Relaxed crystal structures

Gd2Ir3Si (R-3m), relaxed in r2SCAN:
{"group": "R-3m", "cell": {"a": 5.559, "c": 11.795}, "sites": [["Gd", "6c", 0, 0, 0.3745], ["Ir", "9d", 0.5, 0, 0.5], ["Si", "3a", 0, 0, 0]]}

Ir2Ga2Si (Pbcn), relaxed in r2SCAN:
{"group": "Pbcn", "cell": {"a": 11.348, "b": 9.315, "c": 5.659}, "sites": [["Ir", "8d", 0.2484, 0.1927, 0.2359], ["Ir", "4c", 0, 0.5581, 0.25], ["Ir", "4c", 0, 0.0416, 0.25], ["Ga", "8d", 0.4298, 0.2883, 0.449], ["Ga", "8d", 0.3205, 0.4402, 0.0817], ["Si", "8d", 0.132, 0.3867, 0.4058]]}

Ir2BeSi (Fm-3m), relaxed in BEEF-vdW:
{"group": "Fm-3m", "cell": {"a": 5.784}, "sites": [["Be", "4a", 0, 0, 0], ["Si", "4b", 0.5, 0.5, 0.5], ["Ir", "8c", 0.25, 0.25, 0.25]]}

Ir5Al4Si (R-3m), relaxed in r2SCAN:
{"group": "R-3m", "cell": {"a": 4.233, "c": 25.874}, "sites": [["Si", "3a", 0, 0, 0], ["Ir", "6c", 0, 0, 0.0968], ["Al", "6c", 0, 0, 0.1998], ["Ir", "6c", 0, 0, 0.3026], ["Al", "6c", 0, 0, 0.4015], ["Ir", "3b", 0, 0, 0.5]]}

LiIr2Si (Fm-3m), relaxed in BEEF-vdW:
{"group": "Fm-3m", "cell": {"a": 5.824}, "sites": [["Li", "4a", 0, 0, 0], ["Si", "4b", 0.5, 0.5, 0.5], ["Ir", "8c", 0.25, 0.25, 0.25]]}

Ir5Be3Si2 (R-3m), relaxed in r2SCAN:
{"group": "R-3m", "cell": {"a": 4.027, "c": 24.804}, "sites": [["Be", "3a", 0, 0, 0], ["Ir", "6c", 0, 0, 0.0992], ["Be", "6c", 0, 0, 0.1948], ["Ir", "6c", 0, 0, 0.3004], ["Si", "6c", 0, 0, 0.4007], ["Ir", "3b", 0, 0, 0.5]]}

MgIr2Si (Fm-3m), relaxed in BEEF-vdW:
{"group": "Fm-3m", "cell": {"a": 6.045}, "sites": [["Mg", "4a", 0, 0, 0], ["Si", "4b", 0.5, 0.5, 0.5], ["Ir", "8c", 0.25, 0.25, 0.25]]}

Ir3Si (I4/mcm), relaxed in BEEF-vdW:
{"group": "I4/mcm", "cell": {"a": 5.287, "c": 8.056}, "sites": [["Ir", "4a", 0, 0, 0.25], ["Si", "4b", 0, 0.5, 0.25], ["Ir", "8h", 0.1838, 0.6838, 0]]}

Ir7Be4Si3 (R-3m), relaxed in r2SCAN:
{"group": "R-3m", "cell": {"a": 4.035, "c": 34.749}, "sites": [["Si", "3a", 0, 0, 0], ["Ir", "6c", 0, 0, 0.0708], ["Be", "6c", 0, 0, 0.1468], ["Ir", "6c", 0, 0, 0.2151], ["Be", "6c", 0, 0, 0.2849], ["Ir", "6c", 0, 0, 0.357], ["Si", "6c", 0, 0, 0.4293], ["Ir", "3b", 0, 0, 0.5]]}

Ir5Be3Si2 (I4/m), relaxed in r2SCAN:
{"group": "I4/m", "cell": {"a": 9.015, "c": 5.7}, "sites": [["Be", "2a", 0, 0, 0], ["Be", "2b", 0, 0, 0.5], ["Be", "8h", 0.2966, 0.1028, 0], ["Si", "8h", 0.2011, 0.399, 0], ["Ir", "16i", 0.099, 0.2, 0.2495], ["Ir", "4d", 0, 0.5, 0.25]]}

Ir5Be3Si2 (P212121), relaxed in r2SCAN:
{"group": "P2_12_12_1", "cell": {"a": 4.59, "b": 4.599, "c": 23.061}, "sites": [["Ir", "4a", 0.1293, 0.1299, 0.0273], ["Ir", "4a", 0.1295, 0.1398, 0.8257], ["Ir", "4a", 0.1357, 0.1315, 0.4264], ["Ir", "4a", 0.1365, 0.1359, 0.2274], ["Ir", "4a", 0.142, 0.1367, 0.6277], ["Be", "4a", 0.1559, 0.3439, 0.7318], ["Be", "4a", 0.1609, 0.3457, 0.1322], ["Be", "4a", 0.1655, 0.3405, 0.5316], ["Si", "4a", 0.1472, 0.3419, 0.9328], ["Si", "4a", 0.159, 0.334, 0.3297]]}
